Relaxed structures from a DFT study of an extra H atom in amorphous Ni50Zr50

They can include metastable forms, forms that only their symmetry keeps from distorting, and reference structures, such as a clean host or a free molecule. Many lattices were held, and may come from another functional. Learned potentials proposed many of the starting structures, and made any amorphous part.

A cell of the glass with one added H atom (1 H, 50 Ni and 50 Zr atoms), relaxed in r2SCAN:
101
Lattice="11.9849 -0.23 0.2369 -0.2287 11.6437 0.0938 0.2363 0.0913 11.8712" pbc="T T T"
Zr 2.017 6.538 0.395
Zr 11.53 8.436 0.357
Zr 4.634 8.612 0.426
Zr 9.166 3.345 0.673
Ni 11.58 5.427 0.743
Ni 7.365 6.934 0.809
Ni 1.85 9.124 0.906
Zr 5.454 2.868 0.981
Zr 5.612 11.469 0.986
Ni 8.405 0.476 1.131
Zr 1.222 3.597 1.692
Zr 0.563 11.44 1.73
Ni 3.34 0.9 1.767
Ni 7.261 4.865 1.922
Ni 3.625 5.196 1.945
Zr 7.743 9.135 1.945
Zr 9.635 6.494 2.085
Ni 10.025 10.523 2.235
Ni 7.351 2.263 2.548
H 0.675 1.718 2.604
Zr 10.613 1.581 2.69
Ni 10.834 4.244 2.744
Ni 2.807 7.475 2.768
Zr 3.288 10.144 2.806
Ni 3.537 2.98 2.856
Ni 0.629 5.973 2.857
Zr 5.4 7.201 3.045
Zr 0.423 8.51 3.236
Ni 5.753 9.905 3.503
Ni 9.833 8.612 3.648
Zr 8.08 -0.035 3.686
Zr 5.144 1.002 3.681
Zr 5.648 4.245 3.815
Ni 7.917 6.735 3.893
Zr 8.708 3.987 3.992
Zr 1.874 1.467 4.296
Zr 2.668 5.022 4.402
Ni 1.33 10.497 4.475
Zr 10.825 10.965 5.002
Ni 9.752 1.777 5.125
Zr 11.7 3.64 5.245
Zr 10.387 6.42 5.191
Ni 4.073 2.589 5.317
Ni 0.894 6.754 5.253
Ni 6.234 8.188 5.297
Ni 4.695 6.351 5.355
Zr 2.97 8.51 5.387
Ni 3.459 11.29 5.43
Zr 7.015 2.082 5.783
Zr 8.739 8.86 5.912
Ni 11.639 8.647 6.249
Zr 5.912 10.471 6.275
Zr 7.407 5.918 6.411
Ni 8.404 11.431 6.368
Ni 12.035 1.245 6.505
Ni 9.544 4.176 6.587
Ni 2.617 6.004 6.828
Zr 4.739 4.383 6.944
Zr 1.343 10.87 7.038
Zr 1.834 3.253 7.139
Zr 4.364 1.181 7.541
Ni 1.567 8.133 7.639
Ni 10.642 10.809 7.592
Zr 9.626 1.612 7.731
Zr 4.744 7.669 7.701
Ni 7.162 8.355 7.743
Ni 3.638 10.041 7.653
Ni 7.144 3.377 7.832
Zr 11.883 5.798 7.941
Ni 9.423 6.925 7.929
Ni 6.956 0.793 8.107
Ni 11.429 3.256 8.257
Ni 6.188 5.681 8.899
Zr 8.378 10.395 8.852
Zr 11.2 8.762 9.015
Zr 0.414 0.996 9.071
Zr 8.941 4.406 9.088
Ni 3.026 2.846 9.246
Zr 2.918 5.572 9.316
Ni 2.741 11.66 9.447
Zr 5.362 10.415 9.645
Zr 5.519 3.434 9.779
Zr 2.42 9.046 9.929
Ni 0.635 6.91 10.073
Ni 4.619 7.424 10.187
Zr 7.326 7.693 10.164
Ni 10.284 2.179 10.276
Ni 5.029 1.089 10.5
Zr 7.769 1.468 10.474
Zr 0.393 4.035 10.489
Zr 10.036 6.309 10.89
Ni 0.84 10.948 11.024
Ni 7.613 4.742 11.2
Ni 7.486 10.388 11.342
Zr 2.634 1.637 11.425
Ni 3.334 4.135 11.526
Zr 10.124 11.233 11.501
Ni 9.312 8.659 11.594
Ni 3.45 10.889 11.784
Zr 5.445 5.766 11.906
Ni 11.996 1.527 11.99

A cell of the glass with one added H atom (1 H, 50 Ni and 50 Zr atoms), relaxed in r2SCAN:
101
Lattice="12.0361 0.1053 0.2269 0.1052 11.8228 0.0695 0.2284 0.0702 11.6296" pbc="T T T"
Zr 5.246 3.62 0.194
Ni 2.643 4.434 0.303
Ni 2.97 8.105 0.595
Zr 10.176 11.101 0.666
Zr 0.098 1.632 0.857
Ni 9.749 6.564 0.977
Ni 4.686 5.992 1.132
Ni 9.42 1.957 1.264
Zr 12.005 4.948 1.306
Zr 11.838 8.208 1.255
Ni 6.917 10.646 1.334
Ni 0.468 10.851 1.343
Ni 9.601 4.288 1.746
Zr 7.285 5.86 1.667
Zr 8.357 8.681 1.791
Ni 4.501 10.188 1.751
Ni 7.117 2.834 1.874
Ni 2.593 0.303 2.02
Zr 5.078 0.941 2.09
Zr 2.42 3.01 2.416
Zr 2.48 6.23 2.432
Zr 2.119 9.367 2.631
Zr 8.104 0.378 2.933
Ni 10.634 0.58 2.917
Zr 5.176 8.004 3.086
Ni 11.3 2.941 3.38
Zr 5.241 4.282 3.363
Ni 0.364 7.545 3.494
Ni 0.426 4.923 3.569
H 9.293 8.468 3.602
Ni 6.344 10.239 3.638
Zr 10.124 6.448 3.701
Zr 0.908 0.356 3.804
Zr 10.78 9.929 3.864
Zr 8.51 3.672 3.954
Ni 7.321 6.178 4.172
Ni 6.624 1.984 4.453
Ni 2.931 4.801 4.535
Zr 3.892 10.656 4.571
Ni 3.141 7.666 4.712
Zr 3.814 1.921 4.908
Ni 1.037 9.324 5.053
Zr 7.911 8.567 5.152
Zr 1 3.041 5.274
Zr 10.06 1.367 5.363
Zr 0.888 6.315 5.629
Ni 10.655 4.17 5.694
Ni 6.358 4.228 5.75
Zr 5.361 6.538 5.784
Ni 10.695 8.14 5.775
Zr 6.806 11.503 5.814
Ni 5.359 9.136 6.126
Ni 9.401 10.552 6.082
Ni 2.039 11.71 6.165
Zr 8.657 5.675 6.482
Ni 8.282 2.858 6.604
Zr 2.634 9.148 7.03
Ni 4.366 11.644 7.032
Zr 3.478 4.477 7.081
Zr 11.777 10.864 7.076
Zr 5.773 2.13 7.166
Ni 11.805 1.71 7.279
Ni 0.643 4.147 7.497
Ni 12.222 8.303 7.616
Ni 7.454 9.764 7.61
Ni 10.938 6.065 7.672
Zr 2.506 1.682 7.795
Ni 4.013 7.101 7.828
Zr 8.971 0.421 8.087
Zr 9.723 8.553 8.15
Zr 10.184 3.468 8.376
Zr 6.419 4.511 8.616
Zr 1.536 6.531 8.582
Zr 6.682 7.52 8.608
Zr 4.948 9.953 8.848
Ni 2.433 11.077 8.792
Ni 6.637 11.859 8.769
Ni 8.672 5.877 9.053
Ni 7.581 2.364 9.216
Ni 3.896 3.587 9.522
Zr 12.147 0.849 9.717
Ni 10.431 10.78 9.723
Ni 3.005 8.575 9.794
Zr 0.551 9.327 9.761
Zr 4.662 1.259 9.992
Zr 1.326 3.758 9.951
Zr 4.063 6.162 10.268
Zr 10.893 6.239 10.291
Zr 7.976 10.008 10.329
Ni 9.787 1.466 10.442
Ni 6.614 5.88 10.777
Ni 8.311 7.466 10.904
Ni 11.059 3.417 11.104
Zr 8.589 4.005 11.138
Ni 1.565 6.639 11.139
Ni 10.23 8.741 11.148
Ni 5.608 11.069 11.227
Zr 7.527 1.04 11.448
Zr 2.877 10.906 11.431
Ni 2.842 2.022 11.509
Zr 5.724 8.404 11.676

A cell of the glass after its guest was taken out (50 Ni and 50 Zr atoms), relaxed in r2SCAN:
100
Lattice="12.0361 0.1053 0.2269 0.1052 11.8228 0.0695 0.2284 0.0702 11.6296" pbc="T T T"
Zr 5.233 3.614 0.191
Ni 2.633 4.434 0.3
Ni 2.976 8.096 0.589
Zr 10.184 11.105 0.662
Zr 0.099 1.64 0.848
Ni 9.745 6.57 0.989
Ni 4.681 5.984 1.134
Ni 9.415 1.962 1.255
Zr 12.012 4.95 1.307
Zr 11.816 8.211 1.278
Ni 6.923 10.648 1.338
Ni 0.475 10.858 1.339
Ni 9.603 4.289 1.745
Zr 7.287 5.868 1.675
Zr 8.369 8.688 1.817
Ni 4.511 10.192 1.757
Ni 7.112 2.826 1.869
Ni 2.599 0.303 2.008
Zr 5.09 0.941 2.106
Zr 2.42 3.006 2.412
Zr 2.486 6.231 2.44
Zr 2.133 9.362 2.62
Zr 8.115 0.36 2.933
Ni 10.633 0.602 2.908
Zr 5.187 8 3.091
Ni 11.292 2.95 3.38
Zr 5.242 4.28 3.352
Ni 0.362 7.554 3.501
Ni 0.44 4.919 3.574
Ni 6.355 10.231 3.641
Zr 10.14 6.401 3.732
Zr 0.91 0.341 3.796
Zr 10.81 9.953 3.868
Zr 8.502 3.66 3.951
Ni 7.341 6.183 4.177
Ni 6.621 1.971 4.444
Ni 2.931 4.785 4.532
Zr 3.905 10.661 4.573
Ni 3.152 7.664 4.719
Zr 3.808 1.93 4.909
Ni 1.059 9.342 5.041
Zr 7.938 8.575 5.146
Zr 0.988 3.024 5.269
Zr 10.058 1.366 5.362
Zr 0.89 6.315 5.633
Ni 6.339 4.209 5.745
Ni 10.651 4.166 5.705
Ni 10.648 8.161 5.715
Zr 5.375 6.531 5.788
Zr 6.817 11.506 5.814
Ni 5.366 9.133 6.125
Ni 9.412 10.553 6.077
Ni 2.063 11.703 6.157
Zr 8.627 5.656 6.492
Ni 8.274 2.852 6.606
Zr 2.636 9.145 7.029
Zr 3.468 4.478 7.07
Zr 11.797 10.885 7.081
Ni 4.381 11.643 7.051
Zr 5.769 2.123 7.171
Ni 11.793 1.733 7.301
Ni 0.636 4.163 7.484
Ni 12.208 8.311 7.578
Ni 7.455 9.759 7.611
Ni 10.914 6.074 7.665
Zr 2.5 1.681 7.794
Ni 4.008 7.091 7.82
Zr 8.971 0.419 8.088
Zr 9.731 8.561 8.144
Zr 10.177 3.479 8.383
Zr 6.391 4.512 8.627
Zr 1.522 6.543 8.575
Zr 6.68 7.517 8.614
Ni 2.436 11.076 8.789
Ni 6.638 11.855 8.771
Zr 4.955 9.942 8.857
Ni 8.665 5.883 9.057
Ni 7.581 2.369 9.213
Ni 3.887 3.585 9.516
Zr 12.162 0.84 9.728
Ni 10.436 10.779 9.723
Ni 3.003 8.571 9.789
Zr 0.548 9.32 9.764
Zr 1.312 3.763 9.939
Zr 4.654 1.25 9.987
Zr 4.053 6.164 10.271
Zr 10.887 6.245 10.296
Zr 7.98 9.999 10.337
Ni 9.794 1.474 10.439
Ni 6.61 5.88 10.782
Ni 8.311 7.466 10.917
Ni 11.049 3.433 11.109
Zr 8.576 4.009 11.139
Ni 1.549 6.648 11.138
Ni 10.231 8.739 11.154
Ni 5.612 11.071 11.234
Zr 7.528 1.034 11.438
Zr 2.878 10.9 11.428
Ni 2.824 2.027 11.485
Zr 5.734 8.398 11.691

A cell of the glass with one added H atom (1 H, 50 Ni and 50 Zr atoms), relaxed in r2SCAN:
101
Lattice="11.7085 0.0018 0.0449 0.0018 11.8229 -0.0866 0.0446 -0.086 11.9598" pbc="T T T"
Zr 1.571 2.52 0.045
Ni 4.16 3.223 0.262
Zr 2.619 5.425 0.409
Ni 1.609 9.833 0.413
Ni 10.834 2.582 0.644
Zr 11.379 11.672 0.604
Ni 8.709 9.554 0.661
Zr 8.611 1.22 1.24
Ni 11.496 6.714 1.363
Ni 7.354 5.465 1.622
Zr 6.458 8.172 1.563
Zr 4.912 1.317 1.777
Ni 4.203 7.151 1.761
Ni 2.147 0.415 1.899
Ni 0.626 4.328 2.034
Ni 11.147 9.288 1.961
Zr 9.557 4.284 2.165
Zr 3.952 10.191 2.242
Zr 9.275 7.552 2.272
Zr 1.746 8.033 2.277
Ni 6.826 10.688 2.302
Ni 2.787 2.901 2.391
Zr 4.934 4.65 2.432
Ni 6.97 2.911 2.474
Zr 11.696 1.907 3.029
Ni 2.619 5.683 3.006
Zr 9.354 10.917 3.031
Zr 0.647 10.742 3.644
Ni 6.531 6.563 3.687
Ni 9.052 2.144 3.819
Zr 11.574 6.143 3.994
Zr 6.876 0.791 4.141
Ni 4.859 2.681 4.216
Ni 10.423 8.58 4.34
Ni 5.284 10.552 4.283
Zr 3.233 0.68 4.429
Ni 8.9 6.232 4.393
Zr 4.245 7.67 4.367
Zr 7.449 4.132 4.592
Zr 7.491 8.86 4.622
Zr 2.15 3.792 4.679
Ni 2.777 9.864 4.702
Ni 4.595 5.095 4.969
Ni 10.506 0.763 5.207
Ni 2.159 6.378 5.255
Ni 0.849 1.743 5.55
Zr 10.513 3.656 5.574
Zr 0.9 8.5 5.919
Ni 7.318 11.033 6.117
Ni 5.312 0.679 6.235
Zr 9.966 10.317 6.201
Zr 6.418 6.398 6.404
Ni 3.166 2.224 6.529
Ni 0.34 5.335 6.542
Zr 4.62 10.031 6.641
Zr 8.407 1.698 6.685
Zr 9.656 6.997 6.705
Zr 5.491 3.139 6.824
Zr 1.24 11.49 6.756
Ni 3.155 7.909 7.127
Ni 7.224 8.799 7.154
Zr 3.355 5.387 7.277
Ni 7.784 4.341 7.373
Ni 10.751 1.518 7.703
H 2.933 10.783 7.673
Zr 1.137 3.001 7.923
Ni 11.306 9.057 8.291
Ni 9.03 11.478 8.261
Zr 3.698 0.689 8.501
Ni 5.674 5.154 8.645
Zr 0.849 6.661 8.604
Zr 6.583 11.717 8.559
Zr 10.017 4.444 8.679
Ni 7.714 6.662 8.771
Zr 5.272 7.965 8.806
Ni 6.521 2.559 9.029
Zr 2.199 9.472 9.15
Zr 8.663 9.084 9.22
Ni 10.222 7.016 9.431
Zr 11.288 11.345 9.473
Ni 1.567 0.947 9.713
Zr 3.995 3.492 9.797
Ni 7.654 4.471 9.81
Ni 3.45 6.33 9.821
Ni 4.801 10.337 9.83
Ni 1.644 4.569 9.901
Zr 8.949 1.696 9.965
Ni 11.38 2.529 10.122
Ni 5.323 1.142 10.744
Ni 6.741 8.408 10.916
Ni 9.15 11.101 10.876
Zr 5.666 5.904 11.215
Ni 1.59 7.371 11.18
Zr 8.626 6.42 11.343
Zr 11.091 8.578 11.394
Zr 3.16 11.626 11.404
Ni 9.247 3.715 11.463
Zr 11.401 5.026 11.459
Zr 3.937 8.432 11.615
Zr 6.566 10.897 11.759
Zr 6.755 3.179 11.867

A cell of the glass after its guest was taken out (50 Ni and 50 Zr atoms), relaxed in r2SCAN:
100
Lattice="11.7085 0.0018 0.0449 0.0018 11.8229 -0.0866 0.0446 -0.086 11.9598" pbc="T T T"
Zr 1.568 2.521 0.049
Ni 4.162 3.237 0.251
Zr 2.619 5.425 0.404
Ni 1.61 9.84 0.422
Zr 11.368 11.668 0.609
Ni 10.836 2.585 0.651
Ni 8.708 9.563 0.666
Zr 8.612 1.218 1.241
Ni 11.487 6.715 1.358
Ni 7.355 5.468 1.628
Zr 6.453 8.173 1.565
Zr 4.905 1.324 1.764
Ni 4.203 7.148 1.759
Ni 2.148 0.416 1.896
Ni 0.628 4.334 2.045
Ni 11.147 9.288 1.974
Zr 9.56 4.291 2.159
Zr 3.948 10.193 2.243
Zr 9.27 7.562 2.275
Zr 1.748 8.031 2.273
Ni 6.82 10.699 2.294
Ni 2.792 2.907 2.385
Zr 4.937 4.652 2.433
Ni 6.968 2.905 2.474
Zr 11.699 1.905 3.025
Ni 2.625 5.691 3.012
Zr 9.348 10.915 3.042
Zr 0.652 10.743 3.649
Ni 6.532 6.569 3.69
Ni 9.058 2.135 3.824
Zr 11.571 6.158 3.99
Zr 6.866 0.793 4.137
Ni 4.859 2.685 4.214
Ni 5.28 10.557 4.286
Zr 3.23 0.69 4.434
Ni 8.901 6.243 4.397
Zr 4.245 7.667 4.373
Ni 10.409 8.586 4.353
Zr 7.464 4.133 4.585
Zr 7.488 8.865 4.639
Zr 2.131 3.796 4.67
Ni 2.785 9.868 4.699
Ni 4.595 5.089 4.975
Ni 10.533 0.764 5.207
Ni 2.156 6.369 5.267
Ni 0.868 1.735 5.552
Zr 10.522 3.661 5.562
Zr 0.908 8.507 5.921
Ni 7.315 11.039 6.118
Ni 5.298 0.676 6.228
Zr 9.978 10.333 6.21
Zr 6.427 6.39 6.409
Ni 3.186 2.276 6.531
Ni 0.33 5.339 6.549
Zr 4.563 10.055 6.649
Zr 8.427 1.684 6.674
Zr 9.658 7.003 6.708
Zr 5.523 3.126 6.819
Zr 1.275 11.47 6.769
Ni 3.152 7.906 7.134
Ni 7.213 8.811 7.165
Zr 3.368 5.369 7.282
Ni 7.793 4.34 7.377
Ni 10.747 1.509 7.72
Zr 1.13 3 7.915
Ni 11.308 9.044 8.295
Ni 9.009 11.475 8.267
Zr 3.642 0.662 8.466
Zr 6.556 11.722 8.546
Ni 5.674 5.135 8.644
Zr 0.857 6.661 8.608
Zr 10.024 4.442 8.672
Ni 7.707 6.664 8.775
Zr 5.271 7.969 8.805
Ni 6.551 2.565 9.03
Zr 2.214 9.485 9.121
Zr 8.658 9.085 9.227
Ni 10.224 7.017 9.436
Zr 11.282 11.322 9.474
Ni 1.54 0.954 9.705
Zr 4.004 3.418 9.769
Ni 7.662 4.477 9.817
Ni 3.455 6.323 9.818
Ni 4.779 10.343 9.823
Ni 1.663 4.551 9.903
Zr 8.948 1.692 9.961
Ni 11.376 2.539 10.126
Ni 5.328 1.132 10.743
Ni 6.74 8.394 10.914
Ni 9.157 11.106 10.883
Zr 5.652 5.89 11.203
Ni 1.595 7.38 11.178
Zr 8.625 6.417 11.349
Zr 11.089 8.577 11.401
Zr 3.147 11.63 11.391
Ni 9.257 3.715 11.46
Zr 11.407 5.029 11.453
Zr 3.939 8.433 11.612
Zr 6.569 10.891 11.75
Zr 6.763 3.176 11.869
